Relaxed point defects in MgZn3O4 (Cm)

Each is one defect in a periodic cell, named by the atoms that it adds and removes. Nearby atoms may have rearranged, and its site needn't be the most stable one. Unless it was free, the lattice is the bulk crystal's, which may come from another functional.

Mg in place of one O atom (Mg10O35Zn27, charge +3, atomic moments summing to 0.5 μB), relaxed in r2SCAN:
72
Lattice="0 -9.7511 0 9.1153 0 4.9312 0.554 -4.8755 9.8646" pbc="T T T"
Zn 1.763 -4.878 2.024
Zn 1.833 -8.036 2.116
Zn 1.831 -1.716 2.11
O 4.492 -8.122 3.467
O 4.651 -4.878 3.523
O 4.487 -1.633 3.462
O 1.386 -8.11 3.982
O 1.572 -4.882 3.986
O 1.382 -1.646 3.976
Zn 6.195 -7.979 4.331
Zn 6.178 -1.796 4.341
Zn 6.386 -4.883 4.447
Zn 0.416 -9.751 4.461
Zn 0.539 -6.417 4.588
Zn 0.541 -3.344 4.58
Mg 3.13 -11.365 4.894
Mg 3.134 -8.135 4.897
Mg 3.298 -4.877 4.935
O 3.255 -9.75 5.979
Mg 7.541 -9.753 6.013
O 9.08 -8.262 5.983
O 3.368 -6.543 5.976
O 9.159 -4.875 5.976
O 3.369 -3.206 5.972
O 9.073 -1.485 5.98
O 6.181 -11.254 6.325
O 6.179 -8.257 6.319
O 6.015 -4.882 6.4
Zn 5.099 -6.574 6.903
Zn 5.098 -3.192 6.905
Zn 4.915 -9.755 6.963
Zn 1.923 -6.524 7.327
Zn 7.756 -4.882 7.331
Zn 1.925 -3.22 7.324
Zn 1.836 -9.741 7.377
Zn 7.883 -7.893 7.563
Zn 7.885 -1.866 7.569
O 7.813 -9.754 8.292
O 2.188 -4.872 8.346
O 1.938 -11.384 8.478
O 1.937 -8.108 8.485
O 7.892 -6.371 8.61
O 7.89 -3.39 8.61
O 4.816 -6.58 8.849
O 4.811 -12.926 8.85
O 4.704 -9.752 8.874
Zn 3.983 -4.879 9.18
Zn 3.694 -11.37 9.366
Zn 3.695 -8.132 9.364
Mg 6.44 -9.754 9.784
Mg 6.45 -13.006 9.92
Mg 6.453 -6.502 9.921
Mg 1.487 -4.874 10.085
O 6.532 -11.349 10.913
O 6.533 -8.159 10.914
O 6.469 -4.878 11.01
O 3.166 -4.876 11.193
O 3.301 -11.368 11.306
O 9.226 -9.752 11.319
O 3.299 -8.137 11.304
O 9.223 -6.466 11.441
O 9.227 -3.289 11.434
Zn 8.258 -11.368 11.869
Zn 8.255 -8.141 11.877
Zn 8.215 -4.877 11.916
Zn 5.066 -11.318 12.217
Zn 5.063 -8.193 12.213
Zn 4.948 -4.874 12.228
O 7.918 -11.397 13.816
O 7.914 -8.113 13.822
Mg 9.64 -11.416 14.766
Mg 9.637 -8.085 14.769

Zn in place of one O atom (Mg9O35Zn28, charge +2), relaxed in r2SCAN:
72
Lattice="0 -9.7511 0 9.1153 0 4.9312 0.554 -4.8755 9.8646" pbc="T T T"
Mg 0.053 -6.481 0.031
O 0.075 -8.153 1.077
O 0.098 -4.841 1.102
O 2.787 -6.559 1.516
O 2.754 -3.214 1.543
Zn 1.827 -8.212 1.985
Zn 1.823 -4.941 2.059
Zn 1.308 -2.069 2.116
Zn 3.261 -0.591 2.072
O 4.495 -1.461 3.412
O 4.597 -4.836 3.567
O 4.716 -7.995 3.689
O 1.525 -8.164 3.925
O 1.481 -4.87 3.993
O 1.483 -1.639 3.967
Zn 0.525 -6.533 4.45
Zn 0.479 -9.747 4.49
Zn 6.331 -4.874 4.504
Zn 0.458 -3.279 4.541
Zn 6.391 -1.668 4.553
Zn 6.453 -7.92 4.708
Mg 9.009 -9.746 4.893
Mg 3.214 -8.097 4.948
Mg 3.201 -4.869 4.946
Mg 3.203 -11.361 4.959
O 8.967 -1.662 5.929
O 3.284 -9.728 6.008
O 3.322 -6.481 6.041
O 3.298 -3.24 6.01
O 5.893 -11.358 6.412
O 6.02 -4.871 6.452
O 6.019 -8.101 6.565
Zn 4.972 -9.707 7.021
Zn 4.999 -3.284 7.002
Zn 5.015 -6.462 7.054
Zn 1.925 -12.969 7.41
Zn 7.601 -11.351 7.403
Zn 1.871 -9.744 7.378
Zn 7.808 -8.117 7.433
Zn 1.932 -6.519 7.407
Zn 7.776 -4.867 7.384
O 1.986 -11.354 8.514
O 7.846 -9.761 8.51
O 1.944 -8.132 8.521
O 7.873 -6.482 8.511
O 1.916 -4.871 8.528
O 7.857 -3.22 8.49
O 4.708 -9.733 8.966
O 4.665 -6.452 9.008
O 4.694 -3.273 8.95
Zn 3.728 -11.365 9.428
Zn 3.684 -8.125 9.439
Zn 3.639 -4.838 9.469
Mg 6.443 -12.985 9.858
Mg 6.444 -9.743 9.885
Mg 6.451 -6.483 9.857
O 6.508 -8.1 10.944
O 6.666 -4.859 10.93
O 6.525 -11.378 10.97
O 9.323 -6.562 11.343
O 9.29 -12.953 11.401
O 9.244 -9.751 11.356
Zn 8.494 -4.903 11.81
Zn 8.255 -11.357 11.932
Zn 8.254 -8.134 11.861
Zn 5.097 -11.339 12.309
Zn 5.114 -8.14 12.293
Zn 6.012 -14.381 12.692
O 7.794 -14.586 13.778
O 7.841 -8.117 13.79
O 7.999 -11.303 13.884
Mg 9.569 -8.183 14.704

Zn in place of one O atom (Mg9O35Zn28, charge +4), loosely relaxed in r2SCAN:
72
Lattice="0 -9.7511 0 9.1153 0 4.9312 0.554 -4.8755 9.8646" pbc="T T T"
Zn 1.758 -4.876 2.016
Zn 1.865 -8.049 2.106
Zn 1.884 -1.691 2.108
O 4.493 -8.127 3.479
O 4.668 -4.878 3.528
O 4.487 -1.626 3.473
O 1.393 -11.378 3.954
O 1.391 -8.134 3.959
O 1.568 -4.88 3.979
Zn 6.412 -4.881 4.436
Zn 0.431 -9.758 4.509
Zn 6.053 -7.742 4.462
Zn 0.558 -6.445 4.525
Zn 0.556 -3.314 4.521
Zn 6.042 -2.019 4.464
Mg 3.115 -11.358 4.905
Mg 3.114 -8.149 4.903
Mg 3.294 -4.878 4.923
O 3.239 -9.752 5.989
Zn 7.526 -9.754 6.021
O 9.077 -8.254 5.971
O 3.381 -6.547 5.962
O 9.159 -4.871 5.975
O 3.381 -3.209 5.964
O 9.049 -1.477 5.964
O 6.155 -11.244 6.333
O 6.162 -8.278 6.325
O 6.027 -4.879 6.388
Zn 5.073 -6.524 6.936
Zn 5.072 -3.234 6.941
Zn 4.882 -9.756 6.987
Zn 1.946 -6.538 7.329
Zn 7.767 -4.877 7.333
Zn 1.944 -3.22 7.329
Zn 1.831 -9.748 7.397
Zn 7.923 -7.93 7.587
Zn 7.916 -1.819 7.601
O 2.166 -4.879 8.345
O 7.824 -9.747 8.374
O 1.944 -11.393 8.482
O 1.939 -8.109 8.488
O 7.884 -6.379 8.6
O 7.881 -3.375 8.601
O 4.792 -12.933 8.861
O 4.707 -9.754 8.892
O 4.796 -6.581 8.855
Zn 3.963 -4.884 9.198
Zn 3.691 -11.366 9.372
Zn 3.688 -8.144 9.369
Mg 6.431 -9.754 9.818
Mg 6.435 -12.99 9.905
Mg 6.436 -6.519 9.902
Mg 1.471 -4.872 10.088
O 6.527 -11.358 10.931
O 6.527 -8.149 10.929
O 6.49 -4.879 10.993
O 3.186 -4.873 11.183
O 3.297 -11.366 11.308
O 3.295 -8.134 11.307
O 9.266 -13 11.394
O 9.225 -9.753 11.35
O 9.267 -6.512 11.398
Zn 8.332 -4.881 11.542
Zn 8.253 -11.367 11.867
Zn 8.25 -8.144 11.872
Zn 5.054 -11.312 12.21
Zn 5.053 -8.199 12.207
Zn 4.988 -4.872 12.236
O 7.937 -11.403 13.818
O 7.931 -8.106 13.821
Mg 9.655 -11.407 14.77
Mg 9.648 -8.087 14.772

Zn in place of one O atom (Mg9O35Zn28, charge -2), loosely relaxed in r2SCAN:
72
Lattice="0 -9.7511 0 9.1153 0 4.9312 0.554 -4.8755 9.8646" pbc="T T T"
O 0.072 -4.877 1.101
O 0.095 -1.662 1.107
O 2.805 -6.456 1.529
O 2.775 -3.33 1.5
Zn 1.569 -7.949 1.897
Zn 1.781 -4.902 2.089
Zn 1.753 -1.807 2.223
Zn 4.522 -3.234 2.463
Zn 4.882 -0.218 2.658
O 4.597 -4.908 3.546
O 4.752 -8.167 3.598
O 4.86 -1.841 3.809
O 1.498 -8.096 3.895
O 1.469 -4.905 4.025
O 1.449 -11.458 4.145
Zn 6.346 -4.856 4.442
Zn 0.529 -9.736 4.457
Zn 6.498 -8.134 4.534
Zn 0.43 -6.526 4.471
Zn 0.426 -3.32 4.561
Zn 6.617 -1.69 4.614
Mg 3.245 -8.153 4.839
Mg 3.212 -4.886 4.926
Mg 3.26 -1.647 4.912
O 8.939 -8.005 5.945
O 3.287 -9.754 5.972
O 3.302 -6.539 5.956
O 3.32 -3.268 6.019
O 5.949 -8.132 6.438
O 6.009 -4.884 6.392
O 6.088 -11.326 6.498
Zn 5.017 -6.496 6.94
Zn 5.098 -3.209 6.891
Zn 4.997 -9.768 6.972
Zn 1.874 -12.913 7.335
Zn 1.875 -9.734 7.342
Zn 1.877 -6.572 7.305
Zn 7.813 -11.367 7.444
Zn 7.659 -8.123 7.415
Zn 7.738 -4.871 7.372
O 1.866 -4.89 8.315
O 1.963 -11.332 8.507
O 7.859 -9.724 8.532
O 2.003 -8.13 8.49
O 7.785 -6.488 8.51
O 7.84 -3.269 8.517
O 4.799 -12.905 8.823
O 4.697 -9.718 8.917
O 4.662 -6.407 8.891
Zn 3.635 -4.693 9.108
Zn 3.718 -11.368 9.447
Zn 3.736 -8.079 9.433
Mg 0.7 -14.593 9.932
Mg 6.415 -9.744 9.857
Mg 0.624 -8.143 9.868
Mg 6.38 -6.446 9.892
Mg 6.438 -3.276 9.901
O 6.499 -11.366 10.924
O 6.479 -8.111 10.928
O 6.711 -4.875 10.982
O 9.248 -9.73 11.333
O 9.249 -6.57 11.337
O 9.231 -12.971 11.419
Zn 3.498 -4.864 11.403
Zn 8.237 -11.344 11.855
Zn 8.213 -8.144 11.886
Zn 8.402 -4.905 11.977
Zn 5.113 -11.443 12.329
O 7.899 -11.34 13.785
O 8.049 -8.203 13.84
O 8.046 -4.9 13.913
Mg 9.595 -11.293 14.715

Zn in place of one O atom (Mg9O35Zn28, charge -4), loosely relaxed in r2SCAN:
72
Lattice="0 -9.7511 0 9.1153 0 4.9312 0.554 -4.8755 9.8646" pbc="T T T"
O 2.762 -6.372 1.515
Zn 2.948 -9.578 1.666
Zn 1.772 -1.754 1.877
Zn 1.561 -7.93 2.127
Zn 1.752 -4.858 2.122
Zn 4.494 -6.58 2.458
Zn 4.883 -9.776 2.726
O 4.602 -4.874 3.524
O 4.926 -7.97 3.762
O 4.909 -1.78 3.754
O 1.487 -1.668 3.897
O 7.546 -9.753 4.092
O 1.449 -4.837 4.056
O 1.351 -7.974 4.154
Zn 0.549 -9.744 4.403
Zn 6.345 -4.861 4.414
Zn 0.433 -3.206 4.503
Zn 6.656 -8.077 4.622
Zn 0.354 -6.387 4.578
Zn 6.632 -1.668 4.625
Mg 3.233 -8.154 4.744
Mg 3.263 -1.597 4.78
Mg 3.216 -4.866 4.901
O 3.292 -9.748 5.925
O 3.301 -6.532 5.912
O 3.312 -3.209 5.935
O 8.931 -7.968 5.983
O 9.164 -4.833 6.041
O 9.064 -1.686 5.98
O 5.991 -4.889 6.358
O 6.03 -11.395 6.504
O 6.023 -8.201 6.484
Zn 5.04 -6.556 6.832
Zn 4.987 -9.792 6.951
Zn 5.013 -3.263 6.958
Zn 1.92 -12.937 7.318
Zn 1.88 -9.772 7.294
Zn 1.909 -6.586 7.288
Zn 7.759 -11.384 7.442
Zn 7.701 -4.86 7.366
Zn 7.702 -8.102 7.492
O 1.859 -4.887 8.272
O 1.987 -11.349 8.482
O 7.838 -9.757 8.544
O 1.989 -8.174 8.459
O 7.756 -6.438 8.547
O 7.79 -3.27 8.536
O 4.768 -6.631 8.745
O 4.692 -9.84 8.895
O 4.692 -3.372 8.888
Zn 3.577 -5.104 9.303
Zn 3.743 -8.176 9.407
Zn 3.714 -11.496 9.47
Mg 0.576 -11.28 9.826
Mg 0.587 -8.151 9.815
Mg 6.393 -9.776 9.859
Mg 6.332 -6.445 9.925
Mg 6.377 -3.325 9.918
Mg 0.783 -14.566 9.978
O 6.477 -11.399 10.927
O 6.5 -8.137 10.911
O 6.752 -4.881 11.018
O 9.246 -9.773 11.299
O 3.37 -8.253 11.34
O 9.264 -12.939 11.376
O 9.224 -6.541 11.44
Zn 8.217 -11.361 11.862
Zn 8.237 -8.171 11.855
Zn 8.432 -4.849 12.026
Zn 5.089 -8.065 12.315
O 8.013 -11.278 13.8
O 8.02 -8.196 13.804

Zn in place of one O atom (Mg9O35Zn28, charge +3, atomic moments summing to 0.6 μB), relaxed in r2SCAN:
72
Lattice="0 -9.7511 0 9.1153 0 4.9312 0.554 -4.8755 9.8646" pbc="T T T"
Mg 0.044 -6.457 0.023
O 0.085 -8.138 1.078
O 0.133 -4.822 1.105
O 2.799 -6.48 1.52
Zn 1.694 -7.94 2.114
Zn 1.834 -4.839 2.083
Zn 1.412 -1.836 2.155
Zn 5.235 -9.519 2.877
O 4.561 -1.567 3.386
O 4.616 -4.901 3.649
O 4.671 -7.967 3.73
O 7.197 -9.695 3.936
O 1.455 -11.381 4.017
O 1.518 -8.142 3.999
O 7.434 -6.447 4.037
O 1.504 -4.849 4.007
O 7.308 -3.26 3.968
Zn 0.467 -9.741 4.523
Zn 0.53 -6.485 4.487
Zn 0.441 -3.268 4.533
Zn 6.374 -1.673 4.52
Zn 6.367 -4.893 4.569
Zn 6.429 -7.943 4.702
Mg 3.213 -11.351 4.897
Mg 8.983 -9.723 4.888
Mg 3.207 -8.086 5.01
Mg 3.201 -4.867 5
O 3.298 -9.747 6.006
O 3.291 -3.208 6.015
O 9.047 -1.617 5.951
O 3.303 -6.471 6.126
O 5.951 -11.352 6.405
O 6.004 -4.872 6.512
O 6.001 -8.093 6.585
Zn 4.987 -9.739 7.004
Zn 5.012 -3.229 6.966
Zn 5.023 -6.472 7.072
Zn 1.854 -12.92 7.348
Zn 7.652 -11.37 7.403
Zn 1.878 -9.765 7.363
Zn 7.792 -8.143 7.423
Zn 1.824 -6.524 7.394
Zn 7.799 -4.839 7.37
O 1.975 -11.359 8.512
O 7.857 -9.765 8.507
O 1.933 -8.132 8.503
O 7.929 -6.481 8.457
O 1.848 -4.848 8.475
O 7.832 -3.234 8.51
O 4.701 -12.986 8.931
O 4.717 -9.745 8.952
O 4.685 -6.445 9.168
Zn 3.616 -4.77 9.155
Zn 3.707 -11.354 9.422
Zn 3.66 -8.191 9.379
Mg 6.598 -6.532 9.836
Mg 6.426 -13.012 9.882
Mg 6.451 -9.777 9.874
O 6.522 -8.131 10.941
O 6.507 -11.395 10.978
O 6.49 -4.924 10.971
O 9.216 -6.528 11.347
Zn 4.288 -6.068 11.273
O 9.208 -12.977 11.388
O 9.238 -9.761 11.382
O 3.394 -7.979 11.394
Zn 8.227 -11.354 11.948
Zn 8.259 -8.161 11.906
Zn 8.362 -4.882 11.875
Zn 5.106 -11.348 12.326
Zn 5.228 -8.277 12.369
Mg 9.599 -8.145 14.741

Zn in place of one O atom (Mg9O35Zn28, charge -1, atomic moments summing to 0.6 μB), relaxed in r2SCAN:
72
Lattice="0 -9.7511 0 9.1153 0 4.9312 0.554 -4.8755 9.8646" pbc="T T T"
O 0.079 -4.884 1.096
O 2.769 -6.485 1.526
O 2.757 -3.26 1.519
Zn 1.577 -7.977 1.995
Zn 1.793 -4.876 2.077
Zn 1.645 -1.743 2.138
Zn 4.52 -3.228 2.454
O 4.594 -4.894 3.538
O 4.712 -8.13 3.611
O 4.787 -1.748 3.726
O 1.489 -8.11 3.951
O 1.475 -4.896 4.014
O 1.472 -1.679 4.079
Zn 0.504 -9.754 4.478
Zn 0.449 -6.508 4.481
Zn 6.337 -4.879 4.45
Zn 0.451 -3.29 4.527
Zn 6.467 -8.088 4.556
Zn 6.546 -1.711 4.602
Mg 3.229 -8.136 4.888
Mg 3.212 -4.883 4.923
Mg 3.246 -1.638 4.923
O 9.016 -8.069 5.948
O 3.285 -9.75 5.989
O 3.307 -6.516 5.988
O 3.322 -3.265 6.013
O 9.117 -1.662 5.982
O 6.018 -4.881 6.403
O 6.043 -11.328 6.477
O 5.971 -8.137 6.451
Zn 5.035 -6.497 6.942
Zn 5.085 -3.22 6.906
Zn 4.989 -9.758 6.992
Zn 1.893 -12.935 7.349
Zn 1.891 -6.572 7.34
Zn 7.764 -11.368 7.431
Zn 1.87 -9.749 7.355
Zn 7.692 -8.139 7.409
Zn 7.754 -4.872 7.372
O 1.896 -4.889 8.398
O 1.971 -11.354 8.51
O 7.85 -9.738 8.528
O 1.985 -8.143 8.503
O 7.82 -6.503 8.491
O 7.848 -3.261 8.503
O 4.773 -12.933 8.843
O 4.7 -9.731 8.937
O 4.686 -6.462 8.894
Zn 3.7 -4.774 9.1
Zn 3.717 -11.373 9.448
Zn 3.716 -8.109 9.445
Mg 0.575 -8.166 9.847
Mg 6.422 -9.746 9.871
Mg 6.414 -6.471 9.865
Mg 0.575 -4.873 9.871
Mg 6.444 -3.265 9.878
O 6.504 -11.376 10.935
O 6.484 -8.107 10.935
O 6.734 -4.878 10.932
O 9.266 -12.964 11.396
O 9.242 -9.741 11.35
O 9.275 -6.575 11.351
Zn 3.631 -4.855 11.453
Zn 8.241 -11.359 11.871
Zn 8.22 -8.146 11.884
Zn 8.446 -4.897 11.904
Zn 5.094 -11.42 12.307
Zn 5.667 -4.976 12.576
O 7.925 -11.348 13.81
O 7.992 -8.196 13.83
O 7.931 -4.89 13.828
Mg 9.63 -11.324 14.741

Zn in place of one O atom (Mg9O35Zn28, charge -3, atomic moments summing to 0.6 μB), loosely relaxed in r2SCAN:
72
Lattice="0 -9.7511 0 9.1153 0 4.9312 0.554 -4.8755 9.8646" pbc="T T T"
O 0.063 -4.851 1.103
O 2.752 -6.373 1.498
Zn 2.975 -9.561 1.654
Zn 1.742 -1.713 1.839
Zn 1.768 -4.814 2.103
Zn 1.607 -7.86 2.206
Zn 4.496 -6.567 2.451
Zn 4.922 -9.667 2.768
O 4.601 -4.874 3.526
O 4.848 -1.711 3.673
O 4.894 -7.926 3.801
O 1.513 -1.661 3.865
O 1.465 -4.845 4.036
O 7.485 -9.747 4.065
O 1.363 -8 4.165
Zn 0.548 -9.776 4.429
Zn 6.347 -4.9 4.423
Zn 0.45 -3.2 4.474
Zn 6.629 -8.067 4.635
Zn 0.374 -6.385 4.583
Zn 6.572 -1.677 4.593
Mg 3.228 -8.138 4.811
Mg 3.258 -1.607 4.801
Mg 3.221 -4.872 4.911
O 3.298 -9.755 5.939
O 3.315 -3.216 5.939
O 9.064 -8.027 6.017
O 3.293 -6.52 5.957
O 9.041 -1.697 5.959
O 5.996 -4.896 6.366
O 6.049 -8.191 6.504
O 6.01 -1.651 6.478
Zn 5.044 -6.55 6.865
Zn 4.999 -9.787 6.955
Zn 5.013 -3.275 6.965
Zn 1.903 -12.94 7.302
Zn 1.884 -9.779 7.31
Zn 1.88 -6.582 7.309
Zn 7.738 -11.394 7.428
Zn 7.714 -4.861 7.359
Zn 7.743 -8.116 7.483
O 1.85 -4.877 8.288
O 1.999 -11.366 8.481
O 7.858 -9.77 8.533
O 1.976 -8.176 8.472
O 7.791 -6.45 8.529
O 7.794 -3.274 8.53
O 4.763 -6.62 8.784
O 4.704 -9.829 8.9
O 4.68 -3.377 8.897
Zn 3.57 -5.1 9.291
Zn 3.733 -11.478 9.443
Zn 3.736 -8.18 9.4
Mg 0.609 -11.315 9.843
Mg 0.715 -14.603 9.928
Mg 6.413 -9.783 9.853
Mg 6.372 -6.468 9.899
Mg 6.378 -3.324 9.906
O 6.477 -11.405 10.932
O 6.501 -8.143 10.906
O 6.688 -4.894 11.016
O 9.253 -12.953 11.348
O 9.248 -9.787 11.315
O 3.381 -8.193 11.343
O 9.206 -6.539 11.435
Zn 8.217 -11.378 11.874
Zn 8.237 -8.183 11.852
Zn 8.399 -4.848 11.994
Zn 5.109 -8.087 12.312
O 8.038 -11.308 13.823
O 7.972 -8.199 13.797
Mg 9.663 -8.172 14.734

One Zn vacancy (Mg20O80Zn59, charge -2), relaxed in r2SCAN:
159
Lattice="8.5613 -8.1259 -4.9334 -8.5613 -8.1259 4.9334 -6.4462 6.5007 -9.8638" pbc="T T T"
Zn 0.798 -3.251 -12.34
O 0.867 -4.874 -11.207
O 0.859 -1.62 -11.223
O -2.264 -4.872 -10.797
O 3.605 -3.259 -10.783
O -2.268 -1.627 -10.789
O -2.276 1.617 -10.81
Zn -3.277 -6.506 -10.305
Zn 2.621 -4.889 -10.288
Zn -3.278 -3.254 -10.301
Zn -3.282 -0.003 -10.305
Zn -3.28 3.251 -10.307
Mg -0.54 -4.874 -9.851
Mg -6.438 -3.241 -9.863
Mg -0.538 -1.626 -9.858
Mg -6.435 -0.012 -9.859
Mg -6.423 3.228 -9.87
Mg -6.161 -9.748 -9.731
O -6.381 -8.043 -8.76
O -0.442 -6.482 -8.777
O -6.343 -4.86 -8.786
O -0.45 -3.245 -8.779
O -6.358 -1.627 -8.768
O -0.461 -0.004 -8.787
O -6.335 1.609 -8.783
O -6.388 4.798 -8.759
O -4.158 -9.754 -8.642
O -3.624 -6.476 -8.365
O -3.638 -3.243 -8.357
O -3.644 -0.014 -8.363
O -3.633 3.223 -8.369
O 2.265 -4.885 -8.337
Zn -4.582 -8.104 -7.788
Zn 1.276 -6.527 -7.8
Zn -4.615 -4.875 -7.804
Zn 1.278 -3.264 -7.804
Zn -4.629 -1.631 -7.798
Zn -4.61 1.618 -7.793
Zn -7.762 -8.118 -7.416
Zn -1.863 -6.534 -7.401
Zn -7.769 -4.882 -7.428
Zn 4.019 -4.905 -7.387
Zn -1.879 -3.248 -7.422
Zn -7.773 -1.619 -7.379
Zn -1.887 -0.012 -7.428
Zn -7.753 1.644 -7.419
O -7.705 -6.495 -6.286
O 4.151 -6.517 -6.253
O -1.801 -4.84 -6.299
O -7.686 -3.275 -6.313
O -1.811 -1.628 -6.297
O -7.68 0.033 -6.309
O -1.806 1.581 -6.308
O -1.808 -7.961 -6.18
O 1.019 -9.757 -5.853
O -4.954 -8.121 -5.852
O 0.994 -6.513 -5.857
O -4.939 -4.871 -5.864
O -10.824 -3.27 -5.89
O 0.947 -3.259 -5.865
O -4.931 -1.622 -5.854
O -10.815 0.021 -5.887
O -4.925 1.615 -5.851
Zn -5.946 -9.752 -5.376
Zn -0.087 -8.179 -5.437
Zn -5.951 -6.495 -5.369
Zn 5.937 -6.528 -5.364
Zn -0.052 -4.915 -5.39
Zn -5.958 -3.243 -5.351
Zn -11.777 -1.622 -5.366
Zn -0.058 -1.629 -5.38
Zn -5.956 -0.004 -5.342
Mg -3.21 -11.374 -4.93
Mg 2.733 -9.746 -4.925
Mg -3.209 -8.131 -4.929
Mg -9.112 -6.503 -4.93
Mg 2.711 -6.517 -4.921
Mg -3.203 -4.891 -4.931
Mg 2.672 -3.261 -4.929
Mg -9.104 -3.244 -4.917
Mg -3.198 -1.617 -4.91
Mg -9.099 0.001 -4.911
Mg -3.183 1.631 -4.916
O -8.868 -1.623 -4.003
O -9.016 -4.893 -3.859
O -3.122 -3.257 -3.851
O -3.151 -13.005 -3.817
O 2.799 -11.369 -3.836
O -3.145 -9.752 -3.825
O 2.796 -8.13 -3.826
O -3.155 -6.497 -3.817
O 2.768 -4.883 -3.846
O -3.085 0.004 -3.819
O -0.387 -11.356 -3.428
O -6.318 -9.752 -3.422
O 5.488 -9.747 -3.42
O -0.389 -8.138 -3.425
O -6.316 -6.497 -3.421
O 5.485 -6.496 -3.425
O -0.414 -4.897 -3.436
O -6.263 -3.25 -3.404
O -0.415 -1.638 -3.439
O -6.255 0.001 -3.393
Zn -1.393 -12.967 -2.915
Zn 4.523 -11.377 -2.872
Zn -1.394 -9.748 -2.904
Zn -7.297 -8.12 -2.88
Zn 4.522 -8.122 -2.865
Zn -1.401 -6.535 -2.909
Zn 4.5 -4.875 -2.888
Zn -7.295 -4.846 -2.889
Zn -13.153 -3.275 -2.851
Zn -1.393 -3.266 -2.895
Zn -7.362 -1.628 -2.881
Zn -1.345 0.011 -2.837
Zn 1.352 -11.359 -2.506
Zn -4.563 -9.757 -2.482
Zn 1.345 -8.129 -2.502
Zn -4.568 -6.497 -2.474
Zn -10.428 -4.851 -2.475
Zn 1.334 -4.888 -2.498
Zn -4.528 -3.234 -2.469
Zn 1.343 -1.628 -2.502
Zn -4.515 -0.005 -2.463
O 1.428 -12.984 -1.378
O -4.484 -11.381 -1.355
O 1.424 -9.744 -1.357
O -4.485 -8.13 -1.355
O 1.417 -6.507 -1.364
O -4.464 -4.87 -1.354
O 1.421 -3.261 -1.383
O -10.376 -3.42 -1.255
O -4.392 -1.621 -1.331
O -1.706 -12.982 -0.962
O -1.7 -3.271 -0.952
O -1.717 -9.75 -0.945
O -7.612 -8.127 -0.936
O -1.709 -6.512 -0.949
O -7.585 -4.87 -0.944
O -1.558 0.003 -0.878
Zn -2.723 -11.378 -0.453
Zn -8.618 -6.474 -0.465
Zn -2.714 -4.883 -0.45
Zn -8.656 -3.21 -0.507
Zn -2.726 -8.129 -0.447
Zn -2.618 -1.595 -0.424
Mg 0.017 -12.978 -0.015
Mg -5.889 -8.12 0.011
Mg -5.877 -4.855 0.001
O -5.789 -9.76 1.066
O -5.775 -6.483 1.068
O -3.08 -11.379 1.494
O -3.07 -8.124 1.504
O -8.973 -6.478 1.486
O -3.058 -4.871 1.499
Zn -4.063 -9.749 2.04
Zn -4.052 -6.492 2.043
Zn -7.213 -6.48 2.423
O -7.103 -8.116 3.466
